Relaxed structures from a DFT study of S at the Σ3 (112)[1-10] symmetric tilt grain boundary in bcc Mo

They can include metastable forms and reference structures, such as a clean host or a free molecule. Learned potentials proposed many of the starting structures, and made any amorphous part.

A periodic cell (119 Mo and 1 S atoms), relaxed in r2SCAN with the first 18 atoms held:
120
Lattice="8.9117 0 0 4.4559 8.186 0 0 0 25.8702" pbc="T T T"
Mo 2.228 0.467 0
Mo 6.684 0.467 0
Mo 2.228 3.196 0
Mo 6.684 3.196 0
Mo 6.684 5.924 0
Mo 11.14 5.924 0
Mo 4.456 2.271 1.358
Mo 8.912 2.271 1.358
Mo 4.456 5 1.358
Mo 8.912 5 1.358
Mo 4.456 7.728 1.358
Mo 8.912 7.728 1.358
Mo 4.456 2.271 24.513
Mo 8.912 2.271 24.513
Mo 4.456 5 24.513
Mo 8.912 5 24.513
Mo 4.456 7.728 24.513
Mo 8.912 7.728 24.513
Mo 2.226 1.37 2.616
Mo 6.684 1.37 2.617
Mo 6.684 4.097 2.616
Mo 11.138 4.097 2.616
Mo 6.683 6.828 2.616
Mo 11.139 6.827 2.616
Mo 4.454 0.444 3.904
Mo 8.91 0.444 3.906
Mo 4.454 3.174 3.903
Mo 8.91 3.174 3.903
Mo 4.454 5.9 3.903
Mo 8.91 5.9 3.904
Mo 2.225 2.265 5.186
Mo 6.681 2.265 5.186
Mo 6.681 4.997 5.19
Mo 11.137 4.997 5.19
Mo 6.68 7.721 5.187
Mo 11.138 7.721 5.187
Mo 4.453 1.357 6.477
Mo 8.91 1.356 6.468
Mo 4.454 4.085 6.482
Mo 8.91 4.088 6.486
Mo 4.454 6.819 6.472
Mo 8.91 6.819 6.477
Mo 2.228 0.453 7.779
Mo 6.681 0.452 7.779
Mo 2.232 3.178 7.763
Mo 6.677 3.178 7.765
Mo 6.678 5.91 7.768
Mo 11.142 5.91 7.77
Mo 4.454 2.27 9.045
Mo 8.908 2.304 9.013
Mo 4.453 4.999 9.04
Mo 8.909 5.018 9.061
Mo 4.453 7.74 9.091
Mo 8.909 7.734 9.051
Mo 2.215 4.058 10.336
Mo 6.686 4.057 10.335
Mo 6.691 6.769 10.339
Mo 11.124 6.772 10.344
Mo 2.203 1.331 10.354
Mo 6.702 1.331 10.357
S 8.92 0.562 11.428
Mo 4.447 0.436 11.573
Mo 8.904 3.106 11.581
Mo 4.448 3.21 11.561
Mo 4.448 5.901 11.556
Mo 8.905 5.881 11.589
Mo 6.674 4.995 12.94
Mo 11.128 4.994 12.942
Mo 6.672 7.719 12.924
Mo 11.127 7.719 12.928
Mo 2.29 2.286 12.963
Mo 6.6 2.284 12.96
Mo 8.9 0.487 14.136
Mo 4.445 0.456 14.283
Mo 4.446 3.186 14.282
Mo 8.901 3.228 14.279
Mo 4.445 5.919 14.293
Mo 8.901 5.958 14.288
Mo 2.209 1.375 15.536
Mo 6.685 1.376 15.536
Mo 6.679 4.11 15.55
Mo 11.125 4.109 15.55
Mo 6.663 6.838 15.525
Mo 11.14 6.838 15.527
Mo 4.448 2.289 16.816
Mo 8.903 2.281 16.79
Mo 4.448 5.019 16.828
Mo 8.904 5.031 16.823
Mo 4.447 7.754 16.784
Mo 8.904 7.756 16.821
Mo 2.219 0.472 18.096
Mo 6.68 0.472 18.097
Mo 2.217 3.2 18.105
Mo 6.682 3.2 18.105
Mo 6.672 5.934 18.105
Mo 11.137 5.933 18.105
Mo 4.45 1.376 19.396
Mo 8.906 1.369 19.39
Mo 4.45 4.101 19.391
Mo 8.905 4.098 19.386
Mo 4.45 6.833 19.391
Mo 8.906 6.832 19.394
Mo 2.22 2.278 20.685
Mo 6.68 2.278 20.685
Mo 6.68 5.009 20.687
Mo 11.134 5.01 20.688
Mo 6.678 7.736 20.686
Mo 11.134 7.736 20.686
Mo 4.452 0.453 21.966
Mo 8.908 0.453 21.965
Mo 4.452 3.181 21.968
Mo 8.908 3.18 21.966
Mo 4.452 5.909 21.966
Mo 8.908 5.907 21.967
Mo 2.226 1.375 23.255
Mo 6.683 1.375 23.256
Mo 6.682 4.103 23.255
Mo 11.138 4.102 23.256
Mo 6.682 6.832 23.256
Mo 11.138 6.832 23.256

A periodic cell (119 Mo and 1 S atoms), relaxed in r2SCAN with the first 18 atoms held:
120
Lattice="8.9117 0 0 4.4559 8.186 0 0 0 25.8702" pbc="T T T"
Mo 2.228 0.467 0
Mo 6.684 0.467 0
Mo 2.228 3.196 0
Mo 6.684 3.196 0
Mo 6.684 5.924 0
Mo 11.14 5.924 0
Mo 4.456 2.271 1.358
Mo 8.912 2.271 1.358
Mo 4.456 5 1.358
Mo 8.912 5 1.358
Mo 4.456 7.728 1.358
Mo 8.912 7.728 1.358
Mo 4.456 2.271 24.513
Mo 8.912 2.271 24.513
Mo 4.456 5 24.513
Mo 8.912 5 24.513
Mo 4.456 7.728 24.513
Mo 8.912 7.728 24.513
Mo 2.227 1.375 2.617
Mo 6.683 1.374 2.617
Mo 6.682 4.104 2.615
Mo 11.139 4.103 2.615
Mo 6.684 6.833 2.615
Mo 11.139 6.832 2.615
Mo 4.453 0.453 3.903
Mo 8.911 0.452 3.902
Mo 4.454 3.181 3.903
Mo 8.91 3.181 3.903
Mo 4.453 5.909 3.904
Mo 8.911 5.909 3.903
Mo 2.224 2.275 5.185
Mo 6.681 2.278 5.186
Mo 6.681 5.008 5.185
Mo 11.137 5.006 5.188
Mo 6.681 7.735 5.185
Mo 11.136 7.736 5.186
Mo 4.454 1.375 6.48
Mo 8.909 1.375 6.48
Mo 4.454 4.103 6.475
Mo 8.909 4.103 6.476
Mo 4.458 6.837 6.476
Mo 8.904 6.836 6.476
Mo 2.225 0.478 7.777
Mo 6.682 0.469 7.766
Mo 2.226 3.19 7.765
Mo 6.681 3.202 7.77
Mo 6.682 5.926 7.777
Mo 11.138 5.93 7.773
Mo 4.455 5.029 9.04
Mo 8.905 5.028 9.039
Mo 4.454 2.295 9.056
Mo 8.907 2.295 9.055
Mo 4.463 7.758 9.057
Mo 8.898 7.759 9.056
Mo 6.68 1.373 10.335
Mo 6.679 4.09 10.345
Mo 11.134 4.125 10.288
Mo 6.679 6.833 10.34
Mo 11.135 6.834 10.333
Mo 2.222 1.406 10.424
Mo 4.478 0.439 11.593
Mo 8.876 0.441 11.593
Mo 4.439 3.181 11.578
Mo 8.917 3.184 11.579
Mo 4.445 5.912 11.584
Mo 8.91 5.912 11.583
Mo 6.676 2.246 12.94
Mo 11.132 4.934 12.938
Mo 6.674 5.023 12.94
Mo 6.675 7.736 12.939
Mo 11.133 7.685 12.938
S 2.224 2.364 12.961
Mo 4.481 0.413 14.28
Mo 8.871 0.413 14.281
Mo 4.433 3.157 14.288
Mo 8.918 3.157 14.287
Mo 4.443 5.889 14.287
Mo 8.908 5.891 14.287
Mo 2.22 1.387 15.448
Mo 6.677 1.358 15.539
Mo 6.678 4.077 15.529
Mo 6.677 6.816 15.535
Mo 11.133 6.816 15.541
Mo 11.132 4.108 15.584
Mo 4.453 2.279 16.815
Mo 8.905 2.278 16.817
Mo 4.455 5.011 16.831
Mo 8.903 5.01 16.831
Mo 4.462 7.741 16.817
Mo 8.897 7.742 16.817
Mo 2.224 0.463 18.097
Mo 6.68 0.454 18.106
Mo 2.225 3.175 18.106
Mo 6.679 3.188 18.103
Mo 6.681 5.911 18.095
Mo 11.136 5.915 18.098
Mo 4.454 1.363 19.391
Mo 8.908 1.363 19.392
Mo 4.453 4.09 19.396
Mo 8.907 4.09 19.395
Mo 4.457 6.825 19.395
Mo 8.904 6.824 19.395
Mo 2.224 2.267 20.686
Mo 6.681 2.27 20.686
Mo 6.681 5 20.687
Mo 11.136 4.997 20.684
Mo 6.681 7.727 20.687
Mo 11.136 7.728 20.686
Mo 4.453 0.446 21.968
Mo 8.911 0.445 21.969
Mo 4.454 3.175 21.968
Mo 8.909 3.175 21.968
Mo 4.453 5.903 21.967
Mo 8.911 5.903 21.968
Mo 2.227 1.371 23.255
Mo 6.683 1.369 23.255
Mo 6.683 4.1 23.256
Mo 11.139 4.099 23.256
Mo 6.683 6.828 23.255
Mo 11.139 6.827 23.256

A periodic cell (119 Mo and 1 S atoms), relaxed in r2SCAN with the first 18 atoms held:
120
Lattice="8.9117 0 0 4.4559 8.186 0 0 0 25.8702" pbc="T T T"
Mo 2.228 0.467 0
Mo 6.684 0.467 0
Mo 2.228 3.196 0
Mo 6.684 3.196 0
Mo 6.684 5.924 0
Mo 11.14 5.924 0
Mo 4.456 2.271 1.358
Mo 8.912 2.271 1.358
Mo 4.456 5 1.358
Mo 8.912 5 1.358
Mo 4.456 7.728 1.358
Mo 8.912 7.728 1.358
Mo 4.456 2.271 24.513
Mo 8.912 2.271 24.513
Mo 4.456 5 24.513
Mo 8.912 5 24.513
Mo 4.456 7.728 24.513
Mo 8.912 7.728 24.513
Mo 2.228 1.376 2.619
Mo 6.684 1.38 2.616
Mo 6.684 4.108 2.615
Mo 11.14 4.109 2.618
Mo 6.684 6.834 2.613
Mo 11.14 6.834 2.619
Mo 4.454 0.464 3.904
Mo 8.912 0.464 3.904
Mo 4.456 3.192 3.899
Mo 8.911 3.192 3.899
Mo 4.46 5.924 3.903
Mo 8.906 5.923 3.903
Mo 2.227 2.291 5.175
Mo 6.683 2.29 5.189
Mo 6.683 5.016 5.196
Mo 11.139 5.008 5.198
Mo 11.139 7.745 5.182
Mo 6.683 7.756 5.202
Mo 4.46 1.399 6.474
Mo 8.908 1.399 6.474
Mo 4.452 4.125 6.467
Mo 8.916 4.124 6.468
Mo 4.449 6.844 6.465
Mo 8.919 6.844 6.464
Mo 2.228 0.477 7.74
Mo 6.685 0.484 7.76
Mo 2.229 3.216 7.771
Mo 6.684 3.215 7.78
Mo 6.684 5.946 7.766
Mo 11.139 5.957 7.777
Mo 4.465 2.327 9.038
Mo 8.906 2.325 9.041
Mo 4.457 5.045 9.046
Mo 8.909 5.044 9.046
Mo 4.441 7.769 9.012
Mo 8.926 7.77 9.01
Mo 6.681 1.399 10.335
Mo 6.682 4.145 10.33
Mo 11.137 4.122 10.337
Mo 11.136 6.845 10.347
Mo 6.68 6.892 10.326
S 2.215 1.275 10.634
Mo 4.422 0.539 11.538
Mo 8.929 0.534 11.541
Mo 4.477 3.286 11.572
Mo 8.878 3.286 11.575
Mo 4.457 6.001 11.583
Mo 8.899 6.004 11.582
Mo 6.676 2.233 12.94
Mo 2.22 2.262 12.919
Mo 6.677 4.952 12.946
Mo 11.132 7.716 12.943
Mo 11.131 4.977 12.95
Mo 6.676 7.642 13.022
Mo 4.447 0.405 14.264
Mo 8.905 0.407 14.265
Mo 4.444 3.13 14.286
Mo 8.909 3.13 14.288
Mo 4.431 5.851 14.294
Mo 8.922 5.851 14.294
Mo 2.223 1.318 15.545
Mo 6.677 1.312 15.543
Mo 2.222 4.036 15.549
Mo 6.678 4.043 15.545
Mo 6.677 6.78 15.526
Mo 11.134 6.778 15.548
Mo 4.45 2.238 16.824
Mo 8.908 2.239 16.825
Mo 4.455 4.971 16.832
Mo 8.904 4.971 16.832
Mo 4.454 7.7 16.826
Mo 8.904 7.699 16.826
Mo 2.224 0.423 18.109
Mo 6.68 0.427 18.112
Mo 2.224 3.155 18.112
Mo 6.68 3.154 18.113
Mo 6.679 5.88 18.118
Mo 11.136 5.882 18.11
Mo 4.452 1.338 19.399
Mo 8.908 1.338 19.4
Mo 4.451 4.065 19.399
Mo 8.91 4.066 19.399
Mo 4.452 6.797 19.4
Mo 8.909 6.796 19.4
Mo 2.224 2.251 20.693
Mo 6.681 2.253 20.692
Mo 6.681 4.983 20.689
Mo 11.137 4.981 20.692
Mo 6.681 7.71 20.694
Mo 11.136 7.709 20.692
Mo 4.454 0.434 21.972
Mo 8.909 0.434 21.973
Mo 4.454 3.163 21.971
Mo 8.908 3.163 21.972
Mo 4.454 5.891 21.971
Mo 8.909 5.89 21.972
Mo 2.227 1.365 23.259
Mo 6.683 1.364 23.258
Mo 2.227 4.093 23.259
Mo 6.683 4.091 23.26
Mo 6.684 6.821 23.257
Mo 11.139 6.822 23.258

A periodic cell (120 Mo and 1 S atoms), relaxed in r2SCAN with the first 18 atoms held:
121
Lattice="8.9117 0 0 4.4559 8.186 0 0 0 25.8702" pbc="T T T"
Mo 2.228 0.467 0
Mo 6.684 0.467 0
Mo 2.228 3.196 0
Mo 6.684 3.196 0
Mo 6.684 5.924 0
Mo 11.14 5.924 0
Mo 4.456 2.271 1.358
Mo 8.912 2.271 1.358
Mo 4.456 5 1.358
Mo 8.912 5 1.358
Mo 4.456 7.728 1.358
Mo 8.912 7.728 1.358
Mo 4.456 2.271 24.513
Mo 8.912 2.271 24.513
Mo 4.456 5 24.513
Mo 8.912 5 24.513
Mo 4.456 7.728 24.513
Mo 8.912 7.728 24.513
Mo 2.227 1.37 2.599
Mo 6.682 1.369 2.601
Mo 6.684 4.098 2.6
Mo 11.138 4.098 2.599
Mo 6.684 6.827 2.599
Mo 11.139 6.828 2.601
Mo 4.453 0.442 3.882
Mo 8.909 0.444 3.878
Mo 4.453 3.171 3.881
Mo 8.908 3.17 3.883
Mo 4.453 5.903 3.88
Mo 8.909 5.9 3.881
Mo 2.223 2.264 5.154
Mo 6.681 2.263 5.156
Mo 6.682 4.992 5.151
Mo 11.134 4.994 5.154
Mo 6.68 7.722 5.153
Mo 11.136 7.721 5.157
Mo 4.453 1.357 6.437
Mo 8.909 1.354 6.443
Mo 4.449 4.086 6.425
Mo 8.912 4.089 6.441
Mo 4.451 6.818 6.43
Mo 8.912 6.817 6.439
Mo 2.221 0.452 7.717
Mo 6.681 0.451 7.735
Mo 2.219 3.178 7.72
Mo 6.687 3.174 7.719
Mo 6.686 5.904 7.714
Mo 11.136 5.912 7.738
Mo 4.457 4.971 8.936
Mo 4.448 2.277 8.989
Mo 8.912 2.278 8.992
Mo 8.919 5.006 9.006
Mo 4.443 7.718 9.005
Mo 8.903 7.732 8.998
Mo 2.19 1.375 10.275
Mo 6.652 1.365 10.29
Mo 6.724 4.048 10.275
Mo 11.134 4.093 10.302
Mo 6.699 6.82 10.257
Mo 11.127 6.821 10.303
Mo 4.623 5.735 11.371
Mo 4.299 0.521 11.523
Mo 8.876 0.548 11.496
Mo 4.439 3.168 11.562
Mo 8.909 3.221 11.561
Mo 8.902 5.925 11.552
Mo 2.16 2.267 12.937
Mo 6.645 2.341 12.937
Mo 6.762 4.984 12.938
Mo 11.139 5.016 12.937
S 12.631 7.027 12.934
Mo 6.636 7.688 12.937
Mo 10.629 7.923 12.94
Mo 4.296 0.518 14.35
Mo 4.438 3.166 14.311
Mo 8.908 3.218 14.311
Mo 8.901 5.921 14.321
Mo 8.875 0.543 14.378
Mo 4.619 5.734 14.5
Mo 2.189 1.373 15.598
Mo 6.65 1.364 15.584
Mo 6.722 4.047 15.598
Mo 11.133 4.091 15.571
Mo 6.695 6.818 15.616
Mo 11.124 6.82 15.571
Mo 4.447 2.275 16.884
Mo 8.91 2.276 16.879
Mo 4.455 4.968 16.935
Mo 8.918 5.004 16.866
Mo 4.441 7.716 16.869
Mo 8.901 7.73 16.875
Mo 6.68 0.448 18.138
Mo 11.134 5.909 18.135
Mo 2.22 0.45 18.154
Mo 2.218 3.176 18.152
Mo 6.685 3.172 18.152
Mo 6.684 5.901 18.158
Mo 4.452 1.356 19.435
Mo 8.907 1.353 19.429
Mo 4.447 4.085 19.447
Mo 8.91 4.086 19.431
Mo 4.45 6.817 19.441
Mo 8.911 6.815 19.433
Mo 2.223 2.264 20.718
Mo 6.68 2.263 20.716
Mo 6.681 4.992 20.721
Mo 11.134 4.993 20.718
Mo 6.68 7.721 20.719
Mo 11.135 7.721 20.714
Mo 4.453 0.441 21.99
Mo 8.908 0.444 21.992
Mo 4.452 3.17 21.99
Mo 8.909 3.169 21.989
Mo 4.453 5.902 21.991
Mo 8.909 5.899 21.99
Mo 2.227 1.368 23.273
Mo 6.683 1.368 23.271
Mo 6.683 4.097 23.271
Mo 11.138 4.098 23.272
Mo 6.683 6.826 23.272
Mo 11.139 6.827 23.271

A periodic cell (120 Mo and 1 S atoms), relaxed in r2SCAN with the first 18 atoms held:
121
Lattice="8.9117 0 0 4.4559 8.186 0 0 0 25.8702" pbc="T T T"
Mo 2.228 0.467 0
Mo 6.684 0.467 0
Mo 2.228 3.196 0
Mo 6.684 3.196 0
Mo 6.684 5.924 0
Mo 11.14 5.924 0
Mo 4.456 2.271 1.358
Mo 8.912 2.271 1.358
Mo 4.456 5 1.358
Mo 8.912 5 1.358
Mo 4.456 7.728 1.358
Mo 8.912 7.728 1.358
Mo 4.456 2.271 24.513
Mo 8.912 2.271 24.513
Mo 4.456 5 24.513
Mo 8.912 5 24.513
Mo 4.456 7.728 24.513
Mo 8.912 7.728 24.513
Mo 2.224 1.375 2.602
Mo 6.68 1.374 2.601
Mo 6.68 4.104 2.601
Mo 11.137 4.103 2.6
Mo 6.678 6.832 2.602
Mo 11.139 6.832 2.602
Mo 4.449 0.45 3.883
Mo 8.905 0.453 3.887
Mo 4.449 3.179 3.886
Mo 8.903 3.179 3.884
Mo 4.448 5.907 3.887
Mo 8.907 5.91 3.882
Mo 2.223 2.282 5.158
Mo 6.672 2.282 5.163
Mo 6.674 5.012 5.156
Mo 11.132 5.005 5.164
Mo 6.674 7.735 5.153
Mo 11.13 7.738 5.165
Mo 4.45 1.377 6.442
Mo 8.896 1.374 6.442
Mo 8.903 4.11 6.434
Mo 4.44 6.831 6.446
Mo 8.908 6.833 6.441
Mo 4.445 4.109 6.455
Mo 2.213 0.455 7.699
Mo 6.665 0.477 7.731
Mo 2.213 3.197 7.728
Mo 6.675 3.219 7.713
Mo 6.669 5.933 7.719
Mo 11.133 5.934 7.73
Mo 4.468 2.294 8.994
Mo 8.869 2.322 8.99
Mo 8.916 5.037 8.986
Mo 4.463 5.077 9.044
Mo 8.903 7.735 9
Mo 4.394 7.753 9.036
Mo 2.005 1.197 10.209
Mo 6.662 1.444 10.314
Mo 6.715 4.136 10.273
Mo 11.125 4.149 10.267
Mo 6.712 6.798 10.296
Mo 11.143 6.859 10.311
S 3.66 2.372 11.164
Mo 4.503 0.339 11.623
Mo 8.903 3.396 11.561
Mo 8.948 5.957 11.564
Mo 8.819 0.934 11.728
Mo 4.484 6.672 11.792
Mo 4.583 4.233 11.88
Mo 6.655 2.245 13.006
Mo 2.237 2.262 13.017
Mo 6.776 4.982 13.025
Mo 11.114 5.016 13.001
Mo 6.702 7.657 13.004
Mo 11.123 7.692 13.018
Mo 4.46 0.433 14.335
Mo 8.924 0.398 14.349
Mo 8.917 3.115 14.283
Mo 4.488 3.162 14.349
Mo 8.928 5.883 14.315
Mo 4.466 5.894 14.376
Mo 2.236 1.332 15.579
Mo 6.694 1.331 15.581
Mo 2.234 4.059 15.588
Mo 6.698 4.064 15.602
Mo 6.701 6.788 15.596
Mo 11.142 6.784 15.598
Mo 4.462 2.251 16.868
Mo 8.919 2.251 16.863
Mo 4.466 4.973 16.869
Mo 8.922 4.971 16.859
Mo 4.466 7.712 16.88
Mo 8.918 7.713 16.874
Mo 6.689 0.432 18.146
Mo 2.233 3.159 18.145
Mo 6.693 3.16 18.148
Mo 11.145 5.891 18.147
Mo 2.236 0.432 18.151
Mo 6.692 5.891 18.151
Mo 4.461 1.348 19.43
Mo 8.918 1.349 19.428
Mo 4.461 4.075 19.431
Mo 8.918 4.074 19.428
Mo 4.461 6.805 19.429
Mo 8.917 6.799 19.427
Mo 2.231 2.257 20.715
Mo 6.688 2.257 20.713
Mo 6.687 4.985 20.715
Mo 11.144 4.986 20.715
Mo 6.688 7.717 20.715
Mo 11.143 7.717 20.714
Mo 4.46 0.436 21.986
Mo 8.914 0.436 21.988
Mo 4.459 3.166 21.987
Mo 8.915 3.166 21.987
Mo 4.458 5.895 21.988
Mo 8.915 5.895 21.986
Mo 2.23 1.367 23.27
Mo 6.686 1.366 23.269
Mo 2.23 4.096 23.269
Mo 6.685 4.096 23.269
Mo 6.686 6.823 23.27
Mo 11.142 6.824 23.271

A slab (120 Mo and 1 S atoms), relaxed in r2SCAN with the first 18 atoms held:
121
Lattice="8.9117 0 0 4.4559 8.186 0 0 0 37.14" pbc="T T F"
Mo 4.454 2.361 16.59
Mo 8.91 2.361 16.59
Mo 4.454 5.09 16.59
Mo 8.91 5.09 16.59
Mo 4.454 7.818 16.59
Mo 8.91 7.818 16.59
Mo 2.226 0.507 17.919
Mo 6.682 0.507 17.919
Mo 2.226 3.236 17.919
Mo 6.682 3.236 17.919
Mo 6.682 5.965 17.919
Mo 11.138 5.965 17.919
Mo 4.454 2.205 19.281
Mo 8.91 2.205 19.281
Mo 4.454 4.934 19.281
Mo 8.91 4.934 19.281
Mo 4.454 7.663 19.281
Mo 8.91 7.663 19.281
Mo 4.452 0.483 6.511
Mo 8.908 0.483 6.511
Mo 4.452 3.212 6.511
Mo 8.908 3.212 6.511
Mo 4.452 5.94 6.511
Mo 8.908 5.94 6.511
Mo 2.224 1.408 7.586
Mo 6.68 1.408 7.586
Mo 6.68 4.136 7.586
Mo 11.136 4.136 7.586
Mo 6.68 6.865 7.586
Mo 11.136 6.865 7.586
Mo 4.454 2.393 8.879
Mo 8.91 2.393 8.879
Mo 4.454 5.121 8.879
Mo 8.91 5.121 8.879
Mo 4.454 7.85 8.879
Mo 8.91 7.85 8.879
Mo 2.226 0.547 10.158
Mo 6.682 0.547 10.158
Mo 2.226 3.276 10.158
Mo 6.682 3.276 10.158
Mo 6.682 6.005 10.158
Mo 11.138 6.005 10.158
Mo 4.454 1.451 11.486
Mo 8.91 1.451 11.486
Mo 4.454 4.179 11.486
Mo 8.91 4.179 11.486
Mo 4.454 6.908 11.486
Mo 8.91 6.908 11.486
Mo 2.226 2.342 12.752
Mo 6.682 2.341 12.752
Mo 6.682 5.07 12.752
Mo 11.138 5.07 12.752
Mo 6.682 7.799 12.752
Mo 11.138 7.799 12.752
Mo 4.454 0.536 14.035
Mo 8.91 0.536 14.034
Mo 4.454 3.265 14.034
Mo 8.91 3.265 14.035
Mo 4.454 5.994 14.034
Mo 8.91 5.994 14.034
Mo 2.226 1.451 15.311
Mo 6.682 1.451 15.311
Mo 6.682 4.18 15.311
Mo 11.138 4.18 15.311
Mo 6.682 6.908 15.311
Mo 11.138 6.908 15.311
Mo 2.226 1.327 20.534
Mo 6.682 1.327 20.534
Mo 2.226 4.056 20.534
Mo 6.682 4.056 20.534
Mo 6.681 6.784 20.535
Mo 11.138 6.785 20.536
Mo 4.454 0.4 21.831
Mo 8.91 0.401 21.833
Mo 4.454 3.128 21.832
Mo 8.909 3.13 21.831
Mo 4.453 5.857 21.833
Mo 8.91 5.859 21.834
Mo 2.226 2.23 23.104
Mo 6.682 2.23 23.105
Mo 6.683 4.958 23.104
Mo 11.137 4.958 23.103
Mo 6.683 7.687 23.104
Mo 11.138 7.687 23.105
Mo 4.455 1.308 24.398
Mo 8.911 1.312 24.393
Mo 4.454 4.035 24.395
Mo 8.91 4.034 24.4
Mo 4.455 6.766 24.396
Mo 8.91 6.765 24.398
Mo 2.227 0.412 25.664
Mo 6.682 0.412 25.664
Mo 2.227 3.142 25.666
Mo 6.682 3.142 25.665
Mo 6.687 5.866 25.662
Mo 11.133 5.867 25.662
Mo 4.454 2.238 26.989
Mo 8.91 2.236 27.002
Mo 4.454 4.972 26.983
Mo 8.91 4.964 26.997
Mo 4.454 7.686 26.968
Mo 8.91 7.697 26.994
Mo 2.225 1.359 28.261
Mo 6.684 1.358 28.261
Mo 2.238 4.083 28.271
Mo 6.671 4.083 28.271
Mo 6.689 6.819 28.269
Mo 11.132 6.819 28.27
Mo 8.91 0.329 29.536
Mo 4.454 0.397 29.58
Mo 4.454 3.115 29.56
Mo 8.909 3.145 29.578
Mo 4.454 5.841 29.556
Mo 8.909 5.853 29.565
Mo 2.212 2.19 30.647
Mo 6.697 2.19 30.646
Mo 6.658 4.932 30.643
Mo 11.162 4.934 30.642
Mo 6.712 7.602 30.657
Mo 11.109 7.599 30.658
S 8.91 1.685 31.685

A slab (120 Mo and 1 S atoms), relaxed in r2SCAN with the first 18 atoms held:
121
Lattice="8.9117 0 0 4.4559 8.186 0 0 0 37.14" pbc="T T F"
Mo 4.454 2.361 16.59
Mo 8.91 2.361 16.59
Mo 4.454 5.09 16.59
Mo 8.91 5.09 16.59
Mo 4.454 7.818 16.59
Mo 8.91 7.818 16.59
Mo 2.226 0.507 17.919
Mo 6.682 0.507 17.919
Mo 2.226 3.236 17.919
Mo 6.682 3.236 17.919
Mo 6.682 5.965 17.919
Mo 11.138 5.965 17.919
Mo 4.454 2.205 19.281
Mo 8.91 2.205 19.281
Mo 4.454 4.934 19.281
Mo 8.91 4.934 19.281
Mo 4.454 7.663 19.281
Mo 8.91 7.663 19.281
Mo 4.452 0.483 6.511
Mo 8.908 0.483 6.511
Mo 4.452 3.211 6.511
Mo 8.908 3.211 6.511
Mo 4.452 5.94 6.511
Mo 8.908 5.94 6.511
Mo 2.224 1.407 7.585
Mo 6.68 1.407 7.585
Mo 6.68 4.136 7.585
Mo 11.136 4.136 7.586
Mo 6.68 6.865 7.585
Mo 11.136 6.865 7.585
Mo 4.454 2.393 8.878
Mo 8.91 2.393 8.878
Mo 4.454 5.121 8.878
Mo 8.91 5.121 8.878
Mo 4.454 7.85 8.878
Mo 8.91 7.85 8.878
Mo 2.227 0.547 10.157
Mo 6.682 0.547 10.158
Mo 2.226 3.276 10.158
Mo 6.682 3.276 10.158
Mo 6.682 6.004 10.158
Mo 11.138 6.004 10.158
Mo 4.454 1.451 11.486
Mo 8.91 1.451 11.486
Mo 4.454 4.179 11.486
Mo 8.91 4.179 11.486
Mo 4.455 6.908 11.486
Mo 8.91 6.908 11.486
Mo 2.226 2.342 12.752
Mo 6.682 2.342 12.752
Mo 6.682 5.07 12.752
Mo 11.138 5.07 12.752
Mo 6.682 7.799 12.752
Mo 11.138 7.799 12.752
Mo 4.454 0.536 14.034
Mo 8.91 0.536 14.034
Mo 4.454 3.265 14.034
Mo 8.91 3.265 14.034
Mo 4.454 5.994 14.034
Mo 8.91 5.993 14.034
Mo 2.227 1.451 15.311
Mo 6.682 1.451 15.311
Mo 6.682 4.18 15.311
Mo 11.138 4.18 15.311
Mo 6.682 6.909 15.311
Mo 11.138 6.909 15.31
Mo 2.226 1.325 20.534
Mo 6.682 1.326 20.534
Mo 2.227 4.056 20.533
Mo 6.682 4.056 20.535
Mo 6.682 6.785 20.532
Mo 11.138 6.783 20.534
Mo 4.455 0.399 21.831
Mo 8.91 0.399 21.831
Mo 4.453 3.126 21.831
Mo 8.912 3.126 21.831
Mo 4.454 5.857 21.831
Mo 8.911 5.857 21.831
Mo 2.227 2.229 23.104
Mo 6.683 2.227 23.102
Mo 6.683 4.952 23.095
Mo 11.139 4.955 23.102
Mo 6.683 7.683 23.105
Mo 11.139 7.686 23.101
Mo 4.456 1.303 24.397
Mo 8.911 1.303 24.397
Mo 4.458 4.034 24.398
Mo 8.91 4.034 24.398
Mo 4.458 6.762 24.395
Mo 8.909 6.762 24.395
Mo 2.228 0.42 25.661
Mo 6.684 0.409 25.66
Mo 2.228 3.135 25.66
Mo 6.684 3.139 25.663
Mo 6.684 5.876 25.673
Mo 11.14 5.865 25.658
Mo 4.449 2.235 26.992
Mo 8.917 2.235 26.992
Mo 4.448 4.956 26.987
Mo 8.918 4.956 26.987
Mo 4.456 7.689 26.995
Mo 8.911 7.689 26.995
Mo 6.684 6.77 28.217
Mo 2.228 1.327 28.278
Mo 6.683 1.355 28.259
Mo 2.228 4.079 28.264
Mo 6.683 4.081 28.255
Mo 11.139 6.813 28.261
Mo 4.434 0.363 29.538
Mo 8.931 0.363 29.537
Mo 4.476 5.837 29.549
Mo 8.889 5.837 29.548
Mo 4.457 3.099 29.563
Mo 8.908 3.099 29.563
Mo 6.683 2.149 30.621
Mo 6.683 4.941 30.641
Mo 11.139 4.906 30.631
Mo 11.14 7.647 30.614
Mo 2.228 2.235 30.724
Mo 6.682 7.607 30.747
S 2.231 0.818 32.602
